Relaxed structures: P-3m1 Sc2C(0001) on Cmcm CrB(010)

7 cells of Sc2C(0001) on 8 of CrB(010), with [1-100] along [001]; the film is strained by +0.8% and −0.1% in the plane and +0.2% along its normal. The learned potential PET-MAD placed the film on the substrate, for up to three pairs of terminations. DFT then relaxed up to 6 Å on each side of the interface, with the rest of the substrate held and the rest of the film rigid, and the same atoms of each slab alone.

The interface (48 B, 21 C, 48 Cr and 42 Sc atoms), relaxed in r2SCAN+rVV10:
159
Lattice="-5.7972 0 0 -2.8986 -11.6187 0 0 0 40.32" pbc="T T F"
B -6.52 -8.714 7.188
B -3.621 -8.714 7.188
B -6.52 -5.809 7.188
B -3.621 -5.809 7.188
B -6.52 -2.905 7.188
B -3.621 -2.905 7.188
B -3.621 0 7.188
B -0.722 0 7.188
Cr -7.969 -10.166 7.54
Cr -5.07 -10.166 7.54
Cr -5.07 -7.262 7.54
Cr -2.172 -7.262 7.54
Cr -5.07 -4.357 7.54
Cr -2.172 -4.357 7.54
Cr -5.07 -1.452 7.54
Cr -2.172 -1.452 7.54
Cr -6.522 -8.716 9.265
Cr -3.623 -8.716 9.265
Cr -6.522 -5.811 9.265
Cr -3.623 -5.811 9.265
Cr -3.623 -2.906 9.265
Cr -0.725 -2.906 9.265
Cr -3.623 -0.002 9.265
Cr -0.725 -0.002 9.265
B -7.971 -10.168 9.816
B -5.073 -10.168 9.816
B -5.073 -7.263 9.816
B -2.174 -7.263 9.816
B -5.073 -4.358 9.816
B -2.174 -4.358 9.816
B -5.073 -1.454 9.816
B -2.174 -1.454 9.816
B -6.522 -10.167 10.874
B -3.624 -10.167 10.874
B -6.522 -7.262 10.874
B -3.624 -7.262 10.874
B -6.522 -4.357 10.874
B -3.624 -4.357 10.874
B -3.624 -1.453 10.874
B -0.725 -1.453 10.874
Cr -5.073 -8.714 11.492
Cr -2.174 -8.714 11.492
Cr -5.073 -5.809 11.492
Cr -2.174 -5.809 11.492
Cr -5.073 -2.905 11.492
Cr -2.174 -2.905 11.492
Cr -5.073 0 11.492
Cr -2.174 0 11.492
Cr -6.505 -10.166 13.121
Cr -3.637 -10.167 13.117
Cr -6.508 -7.266 13.117
Cr -3.632 -7.264 13.114
Cr -6.519 -4.359 13.112
Cr -3.62 -4.356 13.113
Cr -0.734 -1.451 13.113
Cr -3.609 -1.449 13.118
B -7.97 -8.716 13.73
B -2.171 -5.809 13.733
B -5.069 -2.906 13.733
B -5.071 0.001 13.73
B -5.071 -11.616 13.77
B -5.07 -8.717 13.77
B -5.069 -5.816 13.751
B -2.17 -2.899 13.751
B -6.521 -11.617 14.782
B -6.521 -8.716 14.782
B -3.622 -8.714 14.782
B -6.518 -5.813 14.771
B -3.619 -5.809 14.771
B -6.517 -2.906 14.771
B -3.619 -2.901 14.771
B -0.723 0 14.782
Cr -7.984 -10.167 15.322
Cr -2.182 -7.262 15.324
Cr -5.079 -1.453 15.324
Cr -5.061 -10.166 15.435
Cr -5.059 -7.26 15.414
Cr -5.065 -4.356 15.356
Cr -2.168 -4.358 15.356
Cr -2.162 -1.454 15.414
Cr -6.534 -11.616 17.019
Cr -6.535 -8.718 17.019
Cr -6.518 -5.829 17.014
Cr -3.617 -5.778 17.036
Cr -6.516 -2.936 17.036
Cr -3.618 -2.886 17.015
Cr -3.632 -8.697 17.077
Cr -0.733 -0.017 17.077
B -7.959 -10.167 17.361
B -2.152 -7.274 17.378
B -5.05 -1.441 17.377
B -2.133 -4.396 17.486
B -5.032 -4.319 17.485
B -5.033 -7.216 17.641
B -2.134 -1.499 17.643
B -5.045 -10.166 17.696
Sc -2.891 -6.859 19.642
Sc -5.749 -5.198 19.634
Sc -2.851 -3.513 19.634
Sc -5.79 -1.851 19.641
Sc -2.909 -10.165 19.657
Sc -5.735 -8.519 19.652
Sc -2.836 -0.193 19.652
C -6.736 -10.166 20.929
C -6.734 -6.845 20.914
C -3.834 -5.189 20.915
C -0.935 -3.526 20.915
C -3.836 -1.869 20.914
C -3.832 -8.507 20.956
C -0.934 -0.207 20.956
Sc -4.804 -10.164 22.115
Sc -7.695 -8.504 22.094
Sc -4.801 -6.84 22.097
Sc -1.899 -5.189 22.078
Sc -4.798 -3.522 22.079
Sc -1.903 -1.87 22.096
Sc -4.797 -0.205 22.094
Sc -2.924 -10.043 25.329
Sc -5.822 -8.384 25.329
Sc -2.924 -6.724 25.329
Sc -5.822 -5.064 25.329
Sc -2.924 -3.404 25.329
Sc -5.822 -1.744 25.329
Sc -2.923 -0.085 25.329
C -6.787 -10.046 26.563
C -3.889 -8.386 26.563
C -6.787 -6.726 26.563
C -3.889 -5.067 26.563
C -0.99 -3.407 26.563
C -3.889 -1.747 26.563
C -0.99 -0.087 26.563
Sc -4.857 -10.046 27.792
Sc -7.755 -8.386 27.792
Sc -4.857 -6.727 27.792
Sc -1.958 -5.067 27.792
Sc -4.857 -3.407 27.792
Sc -1.958 -1.747 27.792
Sc -4.857 -0.087 27.792
Sc -2.916 -10.052 30.817
Sc -5.815 -8.392 30.817
Sc -2.916 -6.732 30.817
Sc -5.815 -5.072 30.817
Sc -2.916 -3.413 30.817
Sc -5.815 -1.753 30.817
Sc -2.916 -0.093 30.817
C -6.782 -10.055 32.083
C -3.883 -8.395 32.083
C -6.782 -6.735 32.083
C -3.883 -5.076 32.083
C -0.985 -3.416 32.083
C -3.883 -1.756 32.083
C -0.985 -0.096 32.083
Sc -4.851 -10.055 33.242
Sc -7.75 -8.395 33.242
Sc -4.851 -6.736 33.242
Sc -1.953 -5.076 33.242
Sc -4.851 -3.416 33.242
Sc -1.953 -1.756 33.242
Sc -4.851 -0.096 33.242

The strained slab of P-3m1 Sc2C(0001) alone (21 C and 42 Sc atoms), relaxed in r2SCAN+rVV10:
63
Lattice="-5.7972 0 0 -2.8986 -11.6187 0 0 0 26.88" pbc="T T F"
Sc -2.832 -10.168 6.699
Sc -5.731 -8.508 6.699
Sc -2.833 -6.849 6.699
Sc -5.731 -5.189 6.699
Sc -2.832 -3.529 6.699
Sc -5.731 -1.869 6.699
Sc -2.832 -0.209 6.699
C -6.698 -10.169 7.785
C -3.799 -8.509 7.785
C -6.698 -6.849 7.785
C -3.799 -5.189 7.784
C -0.901 -3.53 7.784
C -3.799 -1.87 7.785
C -0.901 -0.21 7.785
Sc -4.766 -10.167 9.111
Sc -7.664 -8.508 9.111
Sc -4.766 -6.848 9.111
Sc -1.867 -5.188 9.111
Sc -4.766 -3.528 9.111
Sc -1.867 -1.868 9.111
Sc -4.766 -0.208 9.111
Sc -2.889 -10.081 12.211
Sc -5.787 -8.421 12.211
Sc -2.889 -6.761 12.211
Sc -5.787 -5.101 12.211
Sc -2.889 -3.441 12.211
Sc -5.787 -1.782 12.211
Sc -2.889 -0.122 12.211
C -6.753 -10.083 13.445
C -3.854 -8.424 13.445
C -6.753 -6.764 13.445
C -3.854 -5.104 13.445
C -0.956 -3.444 13.445
C -3.854 -1.784 13.445
C -0.956 -0.124 13.445
Sc -4.822 -10.083 14.674
Sc -7.721 -8.424 14.674
Sc -4.822 -6.764 14.674
Sc -1.923 -5.104 14.674
Sc -4.822 -3.444 14.674
Sc -1.923 -1.784 14.674
Sc -4.822 -0.124 14.674
Sc -2.881 -10.089 17.698
Sc -5.78 -8.429 17.698
Sc -2.881 -6.769 17.698
Sc -5.78 -5.109 17.698
Sc -2.881 -3.45 17.698
Sc -5.78 -1.79 17.698
Sc -2.881 -0.13 17.698
C -6.747 -10.092 18.965
C -3.849 -8.432 18.965
C -6.747 -6.773 18.965
C -3.849 -5.113 18.965
C -0.95 -3.453 18.965
C -3.849 -1.793 18.965
C -0.95 -0.133 18.965
Sc -4.816 -10.092 20.124
Sc -7.715 -8.433 20.124
Sc -4.816 -6.773 20.124
Sc -1.918 -5.113 20.124
Sc -4.816 -3.453 20.124
Sc -1.918 -1.793 20.124
Sc -4.816 -0.134 20.124

The interface (48 B, 21 C, 48 Cr and 42 Sc atoms), relaxed in r2SCAN+rVV10:
159
Lattice="-5.7972 0 0 -2.8986 -11.6187 0 0 0 38.4" pbc="T T F"
Cr -6.523 -8.716 6.514
Cr -3.624 -8.716 6.514
Cr -6.523 -5.811 6.514
Cr -3.624 -5.811 6.514
Cr -3.624 -2.906 6.514
Cr -0.726 -2.906 6.514
Cr -3.624 -0.002 6.514
Cr -0.726 -0.002 6.514
B -7.971 -10.169 6.944
B -5.072 -10.169 6.944
B -5.072 -7.264 6.944
B -2.173 -7.264 6.944
B -5.072 -4.359 6.944
B -2.173 -4.359 6.944
B -5.072 -1.455 6.944
B -2.173 -1.455 6.944
B -6.522 -10.166 8.03
B -3.623 -10.166 8.03
B -6.522 -7.262 8.03
B -3.623 -7.262 8.03
B -6.522 -4.357 8.03
B -3.623 -4.357 8.03
B -3.623 -1.452 8.03
B -0.725 -1.452 8.03
Cr -7.97 -11.617 8.676
Cr -5.072 -11.617 8.676
Cr -5.072 -8.712 8.676
Cr -2.173 -8.712 8.676
Cr -5.072 -5.807 8.676
Cr -2.173 -5.807 8.676
Cr -5.072 -2.903 8.676
Cr -2.173 -2.903 8.676
Cr -6.521 -10.166 10.28
Cr -3.622 -10.166 10.28
Cr -6.521 -7.261 10.28
Cr -3.622 -7.261 10.28
Cr -6.521 -4.356 10.28
Cr -3.622 -4.356 10.28
Cr -3.622 -1.452 10.28
Cr -0.724 -1.452 10.28
B -5.073 -8.714 10.902
B -2.174 -8.714 10.902
B -5.073 -5.809 10.902
B -2.174 -5.809 10.902
B -5.073 -2.905 10.902
B -2.174 -2.905 10.902
B -5.073 0 10.902
B -2.174 0 10.902
B -6.522 -8.714 11.919
B -3.623 -8.714 11.919
B -6.522 -5.809 11.919
B -3.623 -5.809 11.919
B -3.623 -2.905 11.919
B -0.725 -2.905 11.919
B -3.623 0 11.919
B -0.725 0 11.919
Cr -7.974 -10.167 12.548
Cr -5.071 -10.166 12.549
Cr -5.071 -7.262 12.549
Cr -2.177 -7.261 12.548
Cr -5.072 -4.357 12.553
Cr -2.175 -4.356 12.553
Cr -5.074 -1.453 12.552
Cr -2.174 -1.452 12.553
Cr -3.62 -8.714 14.141
Cr -3.62 -5.809 14.147
Cr -0.722 -0.001 14.146
Cr -6.52 -8.714 14.15
Cr -6.519 -5.807 14.154
Cr -6.519 -2.903 14.155
Cr -3.62 -2.906 14.156
Cr -3.62 -0.002 14.154
B -7.975 -10.166 14.807
B -5.067 -10.165 14.801
B -5.067 -7.262 14.802
B -2.178 -7.261 14.808
B -5.069 -4.358 14.814
B -2.175 -4.357 14.817
B -5.074 -1.452 14.816
B -2.17 -1.452 14.814
B -6.522 -10.163 15.895
B -3.624 -10.165 15.897
B -6.522 -7.265 15.895
B -3.623 -7.264 15.898
B -6.519 -4.362 15.908
B -3.622 -4.358 15.913
B -0.723 -1.452 15.912
B -3.621 -1.447 15.907
Cr -7.952 -11.616 16.338
Cr -5.089 -11.611 16.335
Cr -7.947 -8.714 16.333
Cr -5.099 -8.714 16.326
Cr -5.088 -5.817 16.335
Cr -2.155 -5.813 16.338
Cr -5.068 -2.907 16.342
Cr -2.17 -2.902 16.343
Sc -6.497 -10.325 18.604
Sc -6.497 -7.086 18.605
Sc -3.629 -5.31 18.646
Sc -6.508 -3.814 18.623
Sc -3.61 -1.975 18.622
Sc -0.73 -0.475 18.647
Sc -3.636 -8.702 18.657
C -4.579 -10.372 19.935
C -7.478 -8.704 19.932
C -4.579 -7.035 19.933
C -1.686 -5.396 19.922
C -4.583 -3.705 19.922
C -1.684 -2.084 19.92
C -4.585 -0.393 19.923
Sc -2.648 -10.364 21.09
Sc -5.544 -8.704 21.1
Sc -2.648 -7.043 21.089
Sc -5.546 -5.393 21.096
Sc -2.646 -3.719 21.092
Sc -5.546 -2.069 21.092
Sc -2.647 -0.396 21.096
Sc -4.573 -10.372 24.19
Sc -7.472 -8.712 24.19
Sc -4.573 -7.052 24.19
Sc -1.675 -5.392 24.19
Sc -4.573 -3.732 24.19
Sc -1.675 -2.072 24.19
Sc -4.573 -0.413 24.19
C -2.64 -10.374 25.424
C -5.539 -8.714 25.424
C -2.64 -7.055 25.424
C -5.538 -5.395 25.424
C -2.64 -3.735 25.424
C -5.538 -2.075 25.424
C -2.64 -0.415 25.424
Sc -6.507 -10.374 26.653
Sc -3.608 -8.714 26.653
Sc -6.507 -7.055 26.653
Sc -3.608 -5.395 26.653
Sc -6.507 -3.735 26.653
Sc -3.608 -2.075 26.653
Sc -0.709 -0.415 26.653
Sc -4.566 -10.38 29.678
Sc -7.464 -8.72 29.678
Sc -4.566 -7.06 29.678
Sc -1.667 -5.4 29.678
Sc -4.566 -3.741 29.678
Sc -1.667 -2.081 29.678
Sc -4.566 -0.421 29.678
C -2.635 -10.383 30.945
C -5.533 -8.723 30.945
C -2.635 -7.064 30.945
C -5.533 -5.404 30.945
C -2.635 -3.744 30.945
C -5.533 -2.084 30.945
C -2.635 -0.424 30.945
Sc -6.501 -10.383 32.103
Sc -3.602 -8.723 32.103
Sc -6.501 -7.064 32.103
Sc -3.602 -5.404 32.103
Sc -6.501 -3.744 32.103
Sc -3.602 -2.084 32.103
Sc -0.704 -0.424 32.103
